Relaxed structures from a DFT study of gaseous InMe(nBu); name: butyl(methyl)indium

They can include metastable forms and fragments. An ion may have rearranged or come apart. Learned potentials proposed many of the starting structures.

The neutral form of InMe(nBu) (5 C, 12 H and 1 In atoms, doublet), relaxed in ωB97X-D3(BJ):
18
pbc="F F F"
In -1.895 0.779 0.077
C -1.812 0.099 2.155
H -2.469 0.714 2.79
H -0.782 0.164 2.541
H -2.153 -0.945 2.227
C 0.161 -1.576 -0.679
C 1.315 -0.63 -1.012
C 1.203 0.767 -0.389
C -0.042 1.556 -0.813
H -0.029 -1.615 0.407
H -0.776 -1.285 -1.189
H 0.373 -2.604 -1.012
H 1.399 -0.532 -2.109
H 2.259 -1.09 -0.674
H 2.115 1.332 -0.659
H 1.232 0.668 0.713
H -0.13 1.597 -1.911
H 0.03 2.602 -0.464

The cation of InMe(nBu) (5 C, 12 H and 1 In atoms, charge +1, singlet), relaxed in ωB97X-D3(BJ):
18
pbc="F F F"
In -1.117 0.478 0.872
C -1.918 -0.494 2.531
H -2.458 -1.394 2.202
H -2.61 0.174 3.062
H -1.102 -0.789 3.208
C 0.727 -1.324 -0.32
C 1.239 -0.371 -1.404
C 1.075 1.117 -1.072
C -0.366 1.547 -0.763
H 1.037 -1.009 0.699
H -0.374 -1.483 -0.359
H 1.129 -2.341 -0.439
H 0.733 -0.603 -2.356
H 2.308 -0.572 -1.571
H 1.44 1.715 -1.922
H 1.733 1.375 -0.223
H -1.042 1.353 -1.614
H -0.434 2.62 -0.531

The anion of InMe(nBu) (5 C, 12 H and 1 In atoms, charge -1, singlet), relaxed in ωB97X-D3(BJ):
18
pbc="F F F"
In 1.006 -2.526 0.459
C -1.124 -2.397 -0.378
H -1.097 -2.241 -1.475
H -1.702 -3.316 -0.175
H -1.681 -1.544 0.059
C -0.854 2.076 0.787
C 0.211 0.978 0.796
C 0.654 0.532 -0.6
C 1.699 -0.584 -0.554
H -0.491 2.979 0.264
H -1.149 2.376 1.807
H -1.762 1.734 0.263
H 1.096 1.322 1.363
H -0.175 0.099 1.343
H 1 1.437 -1.15
H -0.241 0.177 -1.145
H 1.979 -0.886 -1.585
H 2.631 -0.218 -0.079

The neutral form of In(nBu) (4 C, 9 H and 1 In atoms, singlet), relaxed in ωB97X-D3(BJ):
14
pbc="F F F"
In 2.687 1.54 0.459
C -0.755 -1.387 -1.182
C 0.163 -0.694 -0.178
C -0.305 0.709 0.222
C 0.615 1.364 1.26
H -0.387 -2.39 -1.448
H -1.772 -1.5 -0.77
H -0.839 -0.801 -2.113
H 1.186 -0.637 -0.604
H 0.258 -1.312 0.733
H -0.355 1.334 -0.692
H -1.35 0.639 0.582
H 0.241 2.367 1.538
H 0.613 0.77 2.194

The cation of In(nBu) (4 C, 9 H and 1 In atoms, charge +1, doublet), relaxed in ωB97X-D3(BJ):
14
pbc="F F F"
In 2.445 0.797 -0.254
C -0.16 -1.252 -0.959
C -0.074 -0.868 0.517
C -0.481 0.582 0.834
C 0.186 1.639 -0.001
H 0.06 -2.32 -1.102
H -1.166 -1.058 -1.361
H 0.547 -0.695 -1.605
H 0.953 -1.053 0.907
H -0.704 -1.545 1.112
H -1.57 0.687 0.651
H -0.331 0.789 1.905
H -0.04 1.661 -1.077
H 0.333 2.636 0.435

The anion of In(nBu) (4 C, 9 H and 1 In atoms, charge -1, doublet), relaxed in ωB97X-D3(BJ):
14
pbc="F F F"
In -0.866 -3.138 -0.044
C 0.232 1.551 -1.215
C -0.424 0.394 -0.461
C 0.491 -0.278 0.566
C -0.212 -1.414 1.312
H 1.125 1.205 -1.763
H 0.557 2.345 -0.521
H -0.454 2.007 -1.95
H -1.337 0.751 0.05
H -0.761 -0.371 -1.186
H 0.883 0.512 1.245
H 1.373 -0.679 0.029
H 0.469 -1.867 2.061
H -1.077 -1.018 1.879
